Relaxed structures: I4/mmm Gd2BiO2(103) on Fm-3m Au(111)

2 cells of Gd2BiO2(103) on 9 of Au(111), with [010] along [2-31]; the film is strained by −0.3% and −4.6% in the plane and +2.7% along its normal. The learned potential PET-MAD placed the film on the substrate, for up to three pairs of terminations. DFT then relaxed up to 6 Å on each side of the interface, with the rest of the substrate held and the rest of the film rigid, and the same atoms of each slab alone.

The interface (45 Au, 8 Bi, 16 Gd and 16 O atoms), relaxed in r2SCAN+rVV10:
85
Lattice="-1.4537 7.5535 0 -8.722 0 0 0 0 35.84" pbc="T T F"
Au -8.721 1.676 6.833
Au -5.813 1.676 6.833
Au -2.906 1.676 6.833
Au -7.267 4.194 6.833
Au -4.359 4.194 6.833
Au -1.452 4.194 6.833
Au -8.721 6.712 6.833
Au -5.813 6.712 6.833
Au -2.906 6.712 6.833
Au -7.268 2.514 9.261
Au -4.361 2.514 9.261
Au -1.453 2.514 9.261
Au -8.722 5.032 9.261
Au -5.814 5.032 9.261
Au -2.907 5.032 9.261
Au -7.268 7.55 9.261
Au -4.361 7.55 9.261
Au -1.453 7.55 9.261
Au -7.268 0.839 11.632
Au -4.361 0.839 11.632
Au -1.454 0.839 11.632
Au -8.722 3.357 11.632
Au -5.815 3.357 11.632
Au -2.907 3.357 11.632
Au -7.268 5.875 11.632
Au -4.361 5.875 11.632
Au -1.454 5.875 11.632
Au -4.37 4.207 13.916
Au -8.689 1.656 14.02
Au -5.851 1.658 14.015
Au -2.875 1.696 13.952
Au -7.304 4.181 13.995
Au -1.411 4.199 13.977
Au -5.851 6.726 13.957
Au -2.886 6.734 13.958
Au -8.717 6.688 14.073
Au -2.887 5.011 16.244
Au -2.94 0.024 16.276
Au -4.347 2.549 16.262
Au -5.814 5.022 16.286
Au -0.051 0.032 16.444
Au -1.39 2.537 16.386
Au -7.179 2.484 16.515
Au -8.699 5.08 16.566
Au -7.216 7.544 16.559
O -3.395 2.473 18.677
O -4.067 6.265 18.725
Bi -8.617 3.292 19.027
Bi -9.324 7.043 19.142
Gd -2.209 0.756 19.226
Gd -5.457 2.046 19.224
Gd -2.956 4.505 19.247
Gd -6.157 5.867 19.215
O -4.273 0.34 20.025
O -5.036 4.103 19.997
O -5.949 1.956 21.457
O -6.666 5.74 21.456
Gd -4.691 0.247 22.19
Gd -5.423 4.022 22.174
Gd -7.95 1.545 22.319
Gd -8.673 5.326 22.313
Bi -2.371 2.78 22.389
Bi -3.102 6.551 22.402
O -7.455 3.604 23.015
O -8.181 7.381 23.02
O -8.239 1.475 24.542
O -8.966 5.252 24.542
Gd -7.756 3.528 25.25
Gd -8.483 7.305 25.25
Gd -1.536 1.06 25.289
Bi -4.617 2.312 25.276
Gd -2.263 4.837 25.289
Bi -5.344 6.089 25.276
O -1.081 3.11 26.008
O -1.808 6.886 26.008
O -1.838 0.993 27.538
O -2.565 4.77 27.538
Bi -6.875 1.796 28.194
Gd -1.357 3.043 28.157
Bi -7.602 5.573 28.194
Gd -2.084 6.82 28.157
Gd -3.775 0.615 28.444
Gd -4.502 4.391 28.444
O -3.316 2.661 29.117
O -4.043 6.438 29.117

The strained slab of I4/mmm Gd2BiO2(103) alone (8 Bi, 16 Gd and 16 O atoms), relaxed in r2SCAN+rVV10:
40
Lattice="-1.4537 7.5535 0 -8.722 0 0 0 0 24" pbc="T T F"
O -3.596 2.428 6.615
O -4.323 6.205 6.615
Gd -2.397 0.701 7.323
Gd -3.123 4.478 7.324
Gd -5.599 2.031 7.549
Gd -6.326 5.808 7.549
Bi -8.766 3.269 7.565
Bi -9.492 7.046 7.564
O -4.363 0.311 8.21
O -5.09 4.088 8.21
O -5.905 1.959 9.719
O -6.632 5.736 9.719
Gd -4.687 0.242 10.467
Gd -7.964 1.533 10.513
Gd -5.413 4.02 10.467
Gd -8.692 5.309 10.513
Bi -2.408 2.753 10.608
Bi -3.138 6.54 10.611
O -7.44 3.595 11.243
O -8.167 7.372 11.243
O -8.242 1.458 12.744
O -8.969 5.235 12.744
Gd -1.539 1.043 13.491
Bi -4.62 2.295 13.478
Gd -7.76 3.511 13.452
Gd -2.266 4.82 13.491
Bi -5.347 6.072 13.478
Gd -8.486 7.287 13.452
O -1.085 3.092 14.21
O -1.812 6.869 14.21
O -1.841 0.976 15.74
O -2.568 4.753 15.74
Bi -6.878 1.779 16.397
Gd -1.36 3.026 16.359
Bi -7.605 5.556 16.397
Gd -2.087 6.803 16.359
Gd -3.778 0.598 16.647
Gd -4.505 4.374 16.647
O -3.32 2.644 17.319
O -4.046 6.42 17.319
